Relaxed structures: amorphous SiO2/HfO2 with an oxide layer of 50% Nd and 50% Rb

Each slab has the added oxide between SiO2 below and HfO2 above. Learned potentials melted, quenched and relaxed it. DFT then relaxed only its middle, for up to 12 steps.

A slab (Hf24Nd4O104Rb4Si24), relaxed in r2SCAN:
160
Lattice="10.5 0 0 0 10.5 0 0 0 30" pbc="T T F"
O 3.967 4.629 5.363
O 3.258 1.998 5.598
O 1.226 3.705 5.654
O 4.621 7.228 5.696
Si 2.859 3.557 5.958
O 6.643 5.344 6.026
Si 5.016 5.669 6.11
O 9.648 1.973 6.426
O 9.304 4.615 6.406
O 6.356 9.007 6.36
O 3.869 9.921 6.415
O 8.404 7.239 6.464
Si 10.417 3.417 6.636
Si 4.815 8.59 6.63
O 8.76 9.915 6.587
Si 3.644 0.997 6.845
Si 8.084 5.656 6.791
Si 7.81 8.662 6.992
Si 8.967 0.831 7.375
O 5.014 1.647 7.433
O 2.965 3.715 7.569
O 4.716 5.544 7.688
O 7.546 1.38 7.933
O 2.458 1.23 7.987
O 0.539 3.223 8.155
O 4.599 8.04 8.159
O 2.336 6.853 8.343
O 8.011 5.58 8.419
Si 2.073 2.758 8.521
Si 6.07 1.26 8.58
Si 3.93 6.607 8.585
O 7.625 8.585 8.625
O 9.85 0.458 8.669
O 5.637 10.237 8.949
O 10.43 6.488 9.143
O 0.984 8.976 9.235
Si 1.242 7.385 9.437
Si 6.219 8.83 9.444
Si 8.973 5.918 9.707
O 5.83 2.18 9.842
Si 0.001 10.131 9.88
O 2.507 2.994 10.032
O 4.136 6.101 10.096
O 9.084 4.44 10.401
O 9.255 9.437 10.595
O 5.83 8.114 10.713
O 8.479 6.957 10.846
O 0.77 0.608 10.912
O 1.863 7.043 10.945
Si 3.251 6.266 11.434
Si 5.837 2.081 11.459
Si 2.906 3.21 11.586
Si 8.628 3.582 11.712
Si 8.838 8.344 11.713
O 7.157 2.948 11.807
O 4.441 2.801 11.914
O 2.679 4.804 11.926
O 5.921 0.566 11.981
O 9.788 2.52 12.008
Si 0.512 1.442 12.329
O 1.861 2.402 12.487
O 10.088 7.992 12.646
O 7.695 9.092 12.555
O 3.937 6.955 12.687
O 8.629 4.709 12.884
Nd 0.261 5.97 13.209
Si 6.509 10.047 13.182
O 6.567 6.559 13.305
O 0.286 0.624 13.634
O 5.327 8.96 13.575
Si 5.185 7.335 13.738
Si 7.614 5.482 13.986
O 7.013 0.415 14.39
Rb 2.201 9.186 14.482
O 8.835 6.262 14.738
O 6.801 4.461 14.86
O 1.27 6.318 14.989
Rb 9.159 9.337 15.047
O 4.72 6.951 15.233
Rb 9.056 2.483 15.466
Rb 5.416 2.106 15.937
Nd 6.487 5.889 16.821
Nd 2.881 6.03 16.76
Nd 10.008 6.34 16.864
O 1.159 4.548 17.145
O 4.642 4.513 17.136
O 1.21 8.103 17.104
O 8.288 4.531 17.197
O 8.119 7.827 17.181
O 2.924 2.497 18.841
O 6.431 2.464 18.794
O 3.072 10.135 18.804
O 6.307 10.1 18.787
O 9.933 2.577 18.861
O 6.167 7.547 18.905
O 3.161 7.57 18.851
Hf 1.431 8.797 18.949
O 2.928 5.016 18.966
O 6.431 4.965 18.989
O 9.959 5.188 18.955
Hf 7.924 8.728 18.957
Hf 4.653 3.826 19.125
Hf 1.179 3.895 19.061
Hf 8.229 3.903 19.107
O 9.945 7.974 19.083
Hf 4.682 9.038 19.392
O 8.444 0.047 19.919
O 0.937 0.06 19.957
Hf 2.904 1.162 20.31
Hf 6.473 1.151 20.283
Hf 9.932 1.31 20.433
Hf 2.947 6.323 20.52
Hf 6.403 6.299 20.532
Hf 9.953 6.475 20.495
O 4.697 0.022 20.726
O 4.671 5.194 20.726
O 1.167 5.259 20.695
O 8.218 5.271 20.691
O 4.688 2.487 20.802
O 1.331 7.803 20.829
O 8.034 7.799 20.827
O 1.225 2.481 20.881
O 8.133 2.479 20.873
O 4.664 7.76 20.979
O 2.934 1.368 22.566
O 6.431 1.369 22.564
O 9.93 1.367 22.561
O 2.934 6.618 22.565
O 6.427 6.618 22.566
O 9.932 6.617 22.562
O 2.935 3.895 22.757
O 6.429 3.896 22.759
O 9.934 3.893 22.757
O 2.935 9.144 22.758
O 6.43 9.146 22.756
O 9.932 9.145 22.757
Hf 1.184 2.779 23.045
Hf 4.682 2.777 23.049
Hf 8.181 2.779 23.046
Hf 1.182 8.03 23.043
Hf 4.683 8.027 23.047
Hf 8.181 8.03 23.046
Hf 2.935 0.114 24.149
Hf 6.433 0.115 24.148
Hf 9.933 0.117 24.146
Hf 2.934 5.364 24.148
Hf 9.934 5.364 24.145
Hf 6.431 5.364 24.15
O 1.179 1.41 24.519
O 4.686 1.408 24.524
O 8.184 1.409 24.521
O 1.18 6.658 24.515
O 4.682 6.657 24.523
O 8.184 6.656 24.516
O 1.185 4.216 24.572
O 4.681 4.214 24.58
O 8.182 4.215 24.572
O 1.185 9.469 24.57
O 4.683 9.465 24.576
O 8.181 9.466 24.572

A slab (Hf24Nd4O104Rb4Si24), relaxed in r2SCAN:
160
Lattice="10.5 0 0 0 10.5 0 0 0 30" pbc="T T F"
O 2.502 4.258 5.394
O 5.231 5.897 5.616
O 10.445 3.09 5.812
Si 3.899 4.96 6.044
O 7.493 2.953 6.238
O 7.966 6.501 6.273
Si 1.437 3.488 6.407
O 4.702 3.563 6.371
Si 9.06 3.06 6.753
Si 6.396 6.218 6.76
O 0.376 6.528 6.786
O 3.147 6.063 7.016
O 2.119 2.193 7.071
Si 6.14 3.351 7.12
Si 9.309 6.097 7.156
O 9.16 4.525 7.397
O 5.918 7.503 7.616
O 6.425 4.864 7.697
Si 1.668 5.991 7.706
O 9.197 1.808 7.786
O 1.319 4.409 7.767
O 5.834 2.175 8.19
O 3.481 0.656 8.436
O 5.696 10.062 8.354
Si 2.323 1.757 8.624
O 9.209 6.753 8.604
Si 6.169 8.598 8.775
Si 5.029 0.92 8.854
O 7.749 8.847 8.967
O 0.892 1.212 9.145
O 1.892 6.64 9.186
Si 9.854 1.72 9.269
Si 8.86 7.908 9.7
O 2.948 2.719 9.756
O 10.131 3.213 10.025
O 8.895 0.782 10.105
O 10.379 8.244 10.146
O 5.632 7.998 10.169
Rb 7.218 4.555 10.44
O 5.069 1.22 10.468
Si 0.986 7.08 10.473
Si 4.059 2.562 10.987
O 0.27 5.687 10.963
O 4.813 3.89 11.145
O 8.076 7.667 11.104
Si 0.104 4.096 11.328
Nd 7.266 0.383 11.545
O 1.97 7.78 11.542
Si 6.469 7.584 11.566
O 7.207 2.432 12.107
O 1.459 3.728 12.176
O 3.307 1.979 12.345
O 6.228 6.247 12.272
O 9.417 3.891 12.397
O 6.128 8.939 12.461
O 0.902 10.002 12.638
Rb 3.743 5.753 12.705
Si 1.963 8.766 12.861
O 9.246 1.175 12.986
Si 8.452 2.735 13.058
O 3.47 9.335 13.082
Si 2.212 2.75 13.252
Si 0.099 0.498 13.64
Si 5.013 9.185 13.745
O 1.094 1.774 13.943
O 1.413 7.856 14.054
O 5.602 0.032 14.365
O 8.113 3.164 14.51
O 2.883 3.502 14.543
O 4.96 7.825 14.578
O 10.28 10.193 14.989
O 2.46 5.897 15.294
O 10.352 6.077 15.41
Rb 7.683 6.757 15.431
Si 1.151 6.975 15.425
Si 2.787 4.417 15.949
Nd 9.772 3.689 15.97
Rb 2.809 0.698 16.126
O 8.882 1.384 16.409
Nd 6.444 0.784 16.505
Si 9.624 10.472 16.509
Nd 4.05 7.294 16.58
O 1.662 7.92 16.653
O 1.57 3.872 16.857
O 4.063 4.795 16.881
O 8.455 9.385 16.89
O 4.869 2.225 17.026
O 8.161 4.423 17.039
O 4.881 9.361 17.026
O 0.336 10.374 17.575
Hf 4.97 3.538 18.509
O 6.826 2.456 18.668
O 10.074 2.629 18.689
O 10.085 5.159 18.742
O 6.474 7.74 18.707
O 3.163 7.826 18.732
O 3.054 10.38 18.745
O 6.45 4.968 18.781
O 10.015 8.047 18.812
Hf 1.367 9.085 18.798
O 6.543 10.346 18.758
O 2.988 2.837 18.897
Hf 8.135 8.966 18.938
Hf 1.187 3.842 18.994
Hf 8.263 4.03 18.954
Hf 4.796 9.28 19.056
O 4.474 5.366 19.999
O 8.554 0.095 20.096
O 1.14 0.137 20.216
Hf 3.053 1.305 20.23
O 1.498 5.415 20.22
Hf 6.4 6.387 20.221
Hf 10.041 6.572 20.217
Hf 6.618 1.291 20.268
Hf 10.061 1.377 20.301
O 8.265 5.462 20.449
Hf 3.075 6.643 20.368
O 4.8 0.189 20.539
O 4.943 2.649 20.551
O 1.253 2.68 20.743
O 8.255 7.917 20.709
O 1.307 7.955 20.665
O 8.32 2.639 20.761
O 4.831 7.898 20.755
O 3.055 1.517 22.38
O 6.557 1.52 22.379
O 10.057 1.517 22.379
O 3.056 6.768 22.382
O 6.56 6.769 22.381
O 10.059 6.768 22.381
O 3.062 4.044 22.576
O 6.562 4.046 22.573
O 10.063 4.045 22.576
O 3.061 9.293 22.576
O 6.561 9.295 22.573
O 10.061 9.293 22.575
Hf 1.311 2.929 22.865
Hf 4.812 2.931 22.863
Hf 8.312 2.931 22.863
Hf 1.31 8.18 22.867
Hf 4.811 8.181 22.865
Hf 8.311 8.181 22.866
Hf 3.062 0.267 23.964
Hf 6.562 0.267 23.962
Hf 10.062 0.266 23.963
Hf 3.063 5.514 23.966
Hf 6.563 5.515 23.965
Hf 10.063 5.516 23.966
O 1.308 1.559 24.338
O 4.809 1.56 24.334
O 8.309 1.56 24.335
O 1.308 6.809 24.341
O 4.809 6.81 24.337
O 8.311 6.81 24.339
O 1.314 4.367 24.391
O 4.814 4.369 24.389
O 8.313 4.369 24.389
O 1.312 9.618 24.39
O 4.813 9.619 24.388
O 8.311 9.619 24.389

A slab (Hf24Nd4O104Rb4Si24), relaxed in r2SCAN:
160
Lattice="10.5 0 0 0 10.5 0 0 0 29" pbc="T T F"
O 4.016 4.548 5.102
O 1.372 5.433 5.221
O 9.2 5.596 5.174
O 5.059 8.904 5.183
O 6.581 5.103 5.308
O 3.246 7.139 5.281
O 7.426 7.683 5.347
O 7.062 10.428 5.42
O 5.934 2.507 5.466
O 8.515 2.015 5.569
O 2.529 9.743 5.56
O 0.161 3.307 5.742
Si 2.9 5.617 5.689
Si 5.436 4.038 5.773
Si 7.759 6.128 5.756
Si 6.535 8.962 5.849
O 0.315 0.647 5.872
Si 0.003 4.905 5.895
Si 3.629 8.592 5.853
Si 7.073 1.446 5.999
Si 9.963 1.967 6.272
Si 1.467 10.311 6.645
O 2.956 5.472 7.315
O 5.168 4.098 7.389
O 7.894 6.068 7.367
O 0.84 8.974 7.363
O 10.377 5.223 7.494
O 3.792 8.636 7.489
O 6.391 8.9 7.488
O 7.075 1.338 7.618
O 2.117 0.875 7.719
O 5.305 6.587 7.848
O 9.82 1.981 7.892
Si 4.356 5.309 8.113
O 4.625 1.343 8.197
Si 5.158 8.145 8.23
Si 9.157 5.873 8.347
O 9.564 7.429 8.773
Si 0.062 8.725 8.766
Si 3.2 1.12 8.909
Si 6.074 1.516 8.967
O 9.994 10.195 9.164
Si 9.726 1.282 9.308
O 9.194 4.844 9.624
O 3.91 5.002 9.623
O 5.435 8.226 9.81
O 3.163 10.22 9.777
O 2.924 2.453 9.868
O 6.201 2.841 9.864
O 5.886 0.257 10.045
O 1.08 8.395 9.964
O 8.344 1.31 10.139
O 0.125 2.352 10.152
O 1.35 4.6 10.444
Si 10.346 3.912 10.497
Si 2.942 3.991 10.492
Si 2.327 9.168 10.716
Si 5.992 9.347 10.889
O 7.636 9.382 11.186
O 2.966 7.889 11.393
Si 8.136 0.408 11.517
O 1.716 10.291 11.74
Nd 7.253 3.561 11.794
O 9.667 4.115 11.93
O 3.498 4.197 11.973
O 9.621 0.261 12.151
Nd 0.358 6.491 12.304
O 5.271 9.071 12.275
O 7.18 1.302 12.414
Rb 4.205 1.268 12.489
Nd 4.169 6.504 12.691
Si 0.474 10.165 12.763
O 6.344 5.612 13.109
O 0.292 8.624 13.15
O 2.048 6.415 13.71
O 9.235 6.207 13.854
O 0.965 0.549 14.053
O 7.161 3.361 14.122
Rb 7.525 9.277 14.504
Hf 7.671 5.462 14.676
O 9.217 1.663 14.815
Si 8.025 2.666 15.323
Rb 0.785 4.261 15.259
Nd 1.389 8.132 15.284
Si 10.431 0.707 15.359
O 10.082 9.728 15.797
O 8.595 4.069 15.925
O 3.518 7.712 16.129
O 7.104 6.697 16.188
O 7.134 1.744 16.333
O 0.745 1.562 16.459
O 0.401 6.666 16.569
Rb 3.707 2.135 16.798
O 5.74 3.603 17.977
O 1.642 3.682 17.97
Hf 3.716 7.716 18.018
O 5.619 8.747 17.985
O 1.808 8.796 17.999
Hf 7.018 7.196 18.067
Hf 6.953 2.041 18.294
O 8.92 8.074 18.28
Hf 0.517 2.044 18.381
O 9.006 2.776 18.375
Hf 0.383 7.237 18.374
O 5.12 6.328 18.649
O 5.239 1.028 18.725
O 2.346 6.406 18.875
O 2.249 1.165 19.032
O 7.532 5.606 19.208
O 10.384 0.292 19.261
O 7.544 0.358 19.366
O 10.434 5.622 19.458
Hf 1.901 4.615 19.641
Hf 5.55 4.607 19.594
Hf 8.96 4.275 19.708
Hf 8.934 9.496 19.731
Hf 1.807 9.928 19.684
Hf 5.635 9.89 19.65
O 3.718 8.962 19.96
O 3.726 3.826 20.12
O 0.301 3.215 20.225
O 7.133 3.234 20.197
O 7.138 8.445 20.208
O 0.258 8.472 20.232
O 1.958 4.508 21.828
O 5.46 4.509 21.827
O 8.958 4.508 21.826
O 1.957 9.76 21.839
O 5.46 9.759 21.837
O 8.957 9.759 21.842
O 1.958 1.979 22.026
O 5.456 1.98 22.027
O 8.957 1.98 22.028
O 1.958 7.234 22.031
O 5.457 7.232 22.031
O 8.958 7.233 22.032
Hf 0.208 3.094 22.308
Hf 3.707 3.093 22.311
Hf 7.206 3.095 22.309
Hf 0.208 8.347 22.324
Hf 3.709 8.345 22.321
Hf 7.208 8.347 22.322
Hf 1.957 0.51 23.421
Hf 5.457 0.508 23.42
Hf 8.956 0.512 23.423
Hf 1.957 5.755 23.413
Hf 5.457 5.755 23.413
Hf 8.957 5.754 23.414
O 0.208 1.656 23.838
O 3.706 1.653 23.842
O 7.205 1.655 23.839
O 0.207 4.459 23.784
O 3.709 4.459 23.784
O 7.21 4.46 23.784
O 0.208 6.9 23.843
O 3.706 6.899 23.843
O 7.205 6.9 23.842
O 0.209 9.714 23.799
O 3.712 9.711 23.795
O 7.206 9.713 23.798

A slab (Hf24Nd4O104Rb4Si24), relaxed in r2SCAN:
160
Lattice="10.5 0 0 0 10.5 0 0 0 29" pbc="T T F"
O 6.726 3.791 5.124
O 4.233 2.712 5.194
O 1.91 1.123 5.583
O 9.252 4.657 5.62
Si 5.255 3.833 5.809
O 4.84 5.424 5.787
O 0.233 6.815 5.937
O 0.331 9.541 5.959
Si 3.357 1.663 6.11
Si 7.985 3.82 6.152
O 4.16 0.255 6.338
O 8.543 8.26 6.412
O 8.288 2.269 6.47
Si 10.364 5.351 6.575
Si 10.164 8.204 6.572
Si 1.011 0.326 6.685
O 1.026 4.237 6.718
O 6.202 9.382 6.811
O 4.175 7.852 6.944
Si 4.406 6.244 7.153
Si 4.647 9.438 7.191
O 10.489 1.35 7.39
O 2.946 2.609 7.391
O 5.408 3.419 7.405
O 7.623 4.59 7.542
O 3.037 5.492 7.544
Si 7.622 9.087 7.465
Si 8.918 1.454 7.708
Si 2.288 4.052 7.719
O 8.337 10.475 7.802
O 1.908 10.267 7.909
O 9.9 5.67 8.107
O 10.433 8.205 8.186
Si 6.268 4.406 8.395
O 5.475 5.844 8.362
O 4.267 9.809 8.732
O 7.386 8.302 8.85
O 8.599 2.178 9.106
Si 10.288 6.881 9.113
O 1.618 3.672 9.166
Si 2.813 10.411 9.242
O 2.719 1.425 9.901
O 6.693 3.93 9.919
O 1.123 6.505 9.94
Si 1.429 2.421 10.204
O 0.131 1.397 10.335
O 9.245 7.391 10.304
Si 8.093 8.558 10.284
Si 9.005 1.203 10.396
O 2.327 9.49 10.442
O 8.703 10.084 10.459
O 9.316 4.116 10.983
Si 7.749 3.609 11.235
O 7.994 1.924 11.433
O 7.01 8.306 11.442
Si 1.575 6.398 11.496
O 1.334 3.2 11.618
O 2.977 5.628 11.602
O 4.391 8.776 11.866
Si 2.778 9.107 11.952
Rb 4.911 1.926 12.171
Si 10.485 4.01 12.151
O 1.729 7.858 12.192
O 5.312 6.373 12.266
O 0.477 5.577 12.385
Si 5.707 7.933 12.375
O 7.201 4.047 12.633
Si 3.944 5.768 12.92
O 2.579 10.145 13.15
O 10.013 3.332 13.485
O 4.234 4.27 13.483
Rb 9.224 7.552 13.595
O 6.154 8.213 13.876
O 3.298 6.657 14.109
O 5.731 2.594 14.882
Nd 8.166 3.467 14.87
Si 5.026 4.019 14.927
O 6.237 5.138 15.126
Nd 2.6 9.007 15.185
Rb 1.133 1.957 15.289
Rb 6.703 0.034 15.455
O 0.84 7.792 15.522
Hf 6.088 7.077 15.658
Nd 1.586 5.749 15.82
O 8.948 1.641 15.993
O 3.889 4.422 16.031
O 9.885 4.75 15.95
O 7.83 7.697 15.999
O 4.521 8.302 16.073
O 2.901 10.008 17.496
O 3.044 6.373 17.747
O 5.616 6.589 17.704
Nd 9.392 8.13 17.663
O 8.073 10.092 17.715
O 0.204 10.17 17.724
O 0.294 2.818 17.835
O 0.476 6.236 17.823
Hf 9.286 1.219 17.941
O 2.925 2.817 17.876
O 5.394 2.772 17.897
Hf 9.672 4.583 17.954
O 5.388 10.001 17.989
O 8.172 3.223 18.127
Hf 4.133 4.524 18.114
Hf 4.202 8.25 18.115
Hf 4.081 1.126 18.297
O 8.289 5.924 18.424
Hf 1.394 9.925 19.322
Hf 1.52 2.845 19.424
Hf 6.703 2.803 19.405
Hf 1.644 6.461 19.42
Hf 6.756 6.585 19.425
Hf 6.887 9.957 19.365
O 7.892 8.231 19.511
O 2.692 8.259 19.455
O 7.934 1.196 19.608
O 2.753 4.644 19.598
O 2.69 1.048 19.691
O 5.635 4.691 19.723
O 0.17 4.601 19.84
O 5.363 8.148 19.837
O 0.237 8.163 19.806
O 0.161 1.179 19.857
O 5.388 1.191 19.897
O 1.333 2.924 21.518
O 6.583 2.927 21.517
O 1.331 6.414 21.519
O 6.582 6.417 21.519
O 1.329 9.915 21.515
O 6.579 9.92 21.513
O 4.056 2.917 21.718
O 9.304 2.918 21.711
O 4.053 6.415 21.718
O 9.303 6.417 21.715
O 4.051 9.913 21.711
O 9.302 9.918 21.706
Hf 5.165 1.165 21.999
Hf 10.417 1.168 21.997
Hf 5.17 4.667 22.005
Hf 10.42 4.668 22.001
Hf 5.165 8.165 22.001
Hf 10.416 8.167 21.998
Hf 2.581 2.914 23.105
Hf 7.831 2.916 23.101
Hf 2.579 6.412 23.106
Hf 7.831 6.417 23.104
Hf 2.578 9.911 23.102
Hf 7.83 9.917 23.097
O 1.283 1.168 23.471
O 3.723 1.159 23.524
O 6.534 1.17 23.471
O 8.975 1.165 23.522
O 1.286 4.667 23.479
O 3.729 4.662 23.531
O 6.537 4.67 23.48
O 8.979 4.665 23.525
O 1.282 8.164 23.474
O 3.724 8.164 23.529
O 6.535 8.171 23.472
O 8.976 8.17 23.523

A slab (Hf24Nd4O104Rb4Si24), relaxed in r2SCAN:
160
Lattice="10.5 0 0 0 10.5 0 0 0 30" pbc="T T F"
O 2.177 1.953 5.203
O 4.917 3.121 5.465
O 10.025 1.533 5.622
O 7.594 2.522 5.718
O 1.139 9.95 5.723
O 7.888 10.375 5.851
Si 1.027 1.058 5.982
Si 3.613 2.255 5.976
O 4.228 0.771 6.15
O 7.317 7.693 6.248
Si 8.544 1.323 6.266
Si 6.32 3.353 6.302
O 6.665 4.953 6.31
O 0.892 7.412 6.462
O 9.104 5.886 6.583
O 3.289 8.769 6.601
O 0.946 4.78 6.804
Si 1.653 8.799 6.771
Si 7.544 6.204 6.89
Si 7.343 9.203 6.851
Si 0.102 6.146 7.112
Si 4.272 9.977 7.12
O 5.803 9.532 7.242
O 3.107 3.1 7.276
O 1.308 1.248 7.587
O 6.145 2.661 7.781
Si 2.081 4.221 7.812
O 8.712 1.345 7.911
O 8.376 9.32 8.131
O 3.034 5.487 8.167
O 1.35 9.315 8.312
O 3.615 0.023 8.505
O 7.179 6.339 8.469
Si 2.012 0.276 8.699
O 10.498 6.438 8.692
Si 8.544 0.18 9.035
O 1.161 3.602 9.009
Si 6.174 3.35 9.302
O 5.106 4.578 9.314
O 7.59 4.125 9.643
Si 3.73 5.305 9.681
O 7.147 0.09 9.859
Si 7.488 5.729 9.922
O 9.789 0.431 10.021
O 1.856 0.796 10.184
Si 10.387 6.528 10.288
O 3.7 6.74 10.398
O 4.896 9.091 10.524
O 5.893 2.423 10.568
Si 1.327 3.864 10.58
O 8.832 6.299 10.61
O 2.922 4.231 10.688
O 0.418 7.923 10.873
Si 0.452 0.952 10.996
O 0.568 5.226 11.037
Si 6.283 9.823 10.992
O 6.431 6.144 11.064
O 0.664 2.574 11.407
Si 4.028 7.999 11.381
O 7.181 8.659 11.692
Si 6.61 1.959 12.025
O 2.663 8.654 11.961
O 5.868 0.44 12.099
O 8.178 1.827 12.051
Si 1.03 8.706 12.19
O 0.619 10.353 12.184
Si 6.604 7.228 12.297
O 5.003 7.556 12.618
Rb 3.328 1.63 12.859
Rb 8.959 4.137 12.892
O 5.985 2.805 13.26
O 7.495 6.744 13.493
O 0.472 8.079 13.52
Rb 6.592 10.046 14.569
Rb 10.128 0.544 14.908
Nd 9.484 6.899 14.906
O 2.586 3.263 15.206
O 2.32 0.192 15.496
Nd 6.211 3.449 15.484
O 3.096 6.36 15.846
O 8.171 2.505 15.868
O 0.121 4.966 15.857
O 7.81 5.211 15.903
O 8.187 8.388 15.974
O 5.007 1.491 16.291
Hf 2.062 4.858 16.41
Hf 3.022 1.745 16.464
O 0.257 7.988 16.532
Nd 2.522 8.571 16.587
O 4.987 8.908 16.649
Hf 9.19 3.871 16.858
Nd 6.476 6.974 17.02
O 3.046 3.51 17.696
O 5.752 4.433 17.747
Hf 9.313 8.761 17.651
O 10.133 0.105 17.84
O 0.108 2.608 17.769
Hf 5.371 10.493 17.795
O 3.297 0.371 18.048
O 7.249 9.619 18.076
O 8.393 6.978 18.282
O 2.118 5.832 18.386
O 8.448 4.107 18.619
Si 10.396 1.376 18.832
O 4.92 6.789 18.822
Hf 4.016 4.84 18.853
O 1.689 8.634 18.909
O 6.463 1.435 18.958
Hf 6.765 3.406 19.296
O 4.849 9.673 19.63
O 1.262 1.197 19.8
O 9.016 1.445 19.819
O 9.236 8.934 19.811
Hf 2.77 10.107 19.854
Hf 7.654 10.254 19.94
O 4.863 3.481 20.054
Hf 1.714 6.922 20.078
Hf 8.483 7.024 20.281
O 10.367 6.144 20.54
Hf 5.024 7.746 20.544
O 6.959 5.596 20.565
O 3.307 5.685 20.624
O 6.926 8.403 20.693
O 3.116 8.324 20.898
O 6.946 3.119 21.421
O 10.364 3.298 21.442
O 3.294 0.628 21.626
O 6.949 0.634 21.685
O 3.25 3.106 21.76
O 10.317 0.793 21.885
Hf 1.493 2.158 21.949
Hf 5.035 2.324 21.945
Hf 8.742 2.184 21.992
O 1.581 6.639 22.346
O 5.083 6.638 22.34
O 8.596 6.635 22.345
Hf 3.353 5.104 22.543
Hf 6.858 5.102 22.542
Hf 10.353 5.101 22.544
O 1.602 4.116 23.041
O 5.103 4.118 23.04
O 8.602 4.112 23.05
O 1.586 9.209 23.022
O 5.092 9.211 23.011
O 8.586 9.205 23.025
Hf 3.333 10.31 23.559
Hf 6.835 10.31 23.571
Hf 10.332 10.308 23.57
O 1.592 1.146 23.725
O 5.091 1.146 23.727
O 8.593 1.142 23.743
Hf 5.09 7.546 24.146
Hf 1.589 7.541 24.151
Hf 8.592 7.538 24.153
O 3.343 6.291 24.283
O 6.843 6.293 24.28
O 10.343 6.287 24.289
O 3.345 8.732 24.863
O 6.832 8.731 24.871
O 10.338 8.728 24.871

A slab (Hf24Nd4O104Rb4Si24), relaxed in r2SCAN:
160
Lattice="10.5 0 0 0 10.5 0 0 0 29" pbc="T T F"
O 4.544 0.043 5.146
O 7.251 0.693 5.062
O 0.292 7.362 5.093
O 1.915 9.595 5.218
O 9.718 9.804 5.178
O 3.735 7.748 5.287
O 5.562 2.706 5.536
O 0.119 4.393 5.511
Si 5.759 1.071 5.699
Si 0.486 8.895 5.662
Si 3.477 9.357 5.668
Si 8.717 0.44 5.794
O 9.642 1.796 5.792
O 4.323 5.068 5.792
Si 0.344 5.976 5.989
Si 3.5 6.407 6.249
Si 5.507 4.121 6.408
Si 10.071 3.192 6.505
O 6.832 5.11 6.539
O 1.92 6.02 6.467
O 9.479 6.137 6.919
O 5.866 0.78 7.295
O 8.721 3.647 7.269
O 0.529 8.757 7.296
O 3.595 9.379 7.296
O 8.28 10.356 7.265
Si 8.234 5.179 7.406
O 0.654 3.058 7.721
O 4.152 6.838 7.676
O 6.113 8.684 7.682
O 5.189 3.599 7.916
Si 6.819 10.139 7.949
Si 4.563 8.34 8.1
O 0.574 0.648 8.293
Si 0.458 9.596 8.669
O 7.465 5.273 8.852
Si 0.566 2.081 8.999
Si 6.198 4.172 9.184
O 7.001 10.363 9.502
O 9.787 8.873 9.582
O 4.5 8.637 9.678
O 9.669 2.184 9.809
O 1.913 2.472 9.793
O 7.074 2.932 9.77
O 1.694 9.499 9.757
O 5.21 4.834 10.238
Rb 0.443 5.191 10.225
O 3.97 0.722 10.302
Si 8.328 2.51 10.711
Si 2.958 1.879 10.899
Si 4.349 9.729 10.859
Si 7.172 10.302 11.09
Si 9.616 8.569 11.208
O 2.709 5.392 11.371
Si 1.74 9.847 11.364
O 7.759 1.23 11.549
Si 4.157 4.739 11.514
O 3.843 3.027 11.576
O 8.192 9.195 11.583
O 9.611 7.056 11.742
O 5.726 9.898 11.708
O 1.922 0.932 11.787
O 8.813 3.595 11.758
O 3.154 9.188 11.83
O 0.33 9.374 11.974
O 4.812 5.369 12.825
O 0.637 3.733 13.112
Si 9.554 3.69 13.259
Si 9.428 6.748 13.462
O 8.958 5.176 13.691
Nd 2.253 5.404 13.791
O 8.155 7.601 13.932
Rb 5.676 1.672 13.999
O 0.4 6.881 14.052
Nd 5.724 7.241 14.166
O 8.928 2.699 14.35
O 4.816 9.403 14.647
Rb 1.507 1.628 14.75
O 3.383 3.65 14.824
O 6.285 5.51 15.41
O 3.591 6.334 15.458
Rb 8.803 9.719 15.627
Nd 8.04 4.294 15.92
Hf 4.572 4.573 16.085
Si 5.259 9.493 16.204
O 6.125 3.075 16.351
O 6.121 8.082 16.377
O 6.213 0.269 16.471
O 4.106 9.331 17.356
O 3.778 3.738 17.744
Nd 2.796 7.261 17.68
O 0.816 8.539 17.808
Hf 6.521 1.773 17.911
O 8.351 3.102 17.86
O 8.194 5.782 17.882
O 0.882 5.899 17.92
O 4.879 5.969 17.887
O 8.353 0.626 18.005
O 1.121 0.74 18.01
O 1.02 3.217 17.99
O 8.273 8.35 17.983
Hf 6.57 7.125 18.139
O 4.554 1.234 18.282
Hf 9.945 1.955 18.524
Hf 2.729 2.102 18.512
Hf 9.906 7.238 18.466
O 6.252 3.428 19.302
O 6.156 8.678 19.334
Hf 4.52 9.983 19.415
Hf 8.052 4.466 19.529
Hf 1.101 4.636 19.506
Hf 4.531 4.648 19.491
O 2.905 8.718 19.55
Hf 1.143 9.743 19.476
Hf 8.1 9.779 19.51
O 2.854 5.905 19.848
O 6.466 0.631 19.875
O 9.826 3.394 19.905
O 6.448 5.925 19.942
O 9.893 8.629 19.924
O 9.88 0.631 20.017
O 2.779 0.675 20.004
O 2.808 3.378 19.992
O 9.823 5.9 19.999
O 1.107 4.763 21.631
O 4.607 4.761 21.629
O 8.104 4.764 21.632
O 1.108 10.014 21.628
O 4.605 10.01 21.63
O 8.104 10.014 21.627
O 1.107 2.04 21.824
O 4.606 2.037 21.824
O 8.105 2.04 21.823
O 1.105 7.289 21.822
O 4.606 7.286 21.824
O 8.105 7.288 21.823
Hf 2.855 0.923 22.115
Hf 6.355 0.923 22.114
Hf 9.856 0.926 22.111
Hf 2.854 6.173 22.112
Hf 6.355 6.173 22.115
Hf 9.855 6.174 22.115
Hf 1.107 3.509 23.215
Hf 4.607 3.508 23.213
Hf 8.106 3.508 23.214
Hf 1.107 8.759 23.211
Hf 4.606 8.757 23.213
Hf 8.106 8.759 23.21
O 2.856 2.359 23.641
O 6.356 2.359 23.64
O 9.856 2.361 23.639
O 2.857 4.8 23.585
O 6.353 4.799 23.587
O 9.855 4.802 23.587
O 2.855 7.608 23.637
O 6.356 7.609 23.64
O 9.856 7.612 23.639
O 2.855 10.049 23.587
O 6.356 10.05 23.586
O 9.855 10.052 23.58
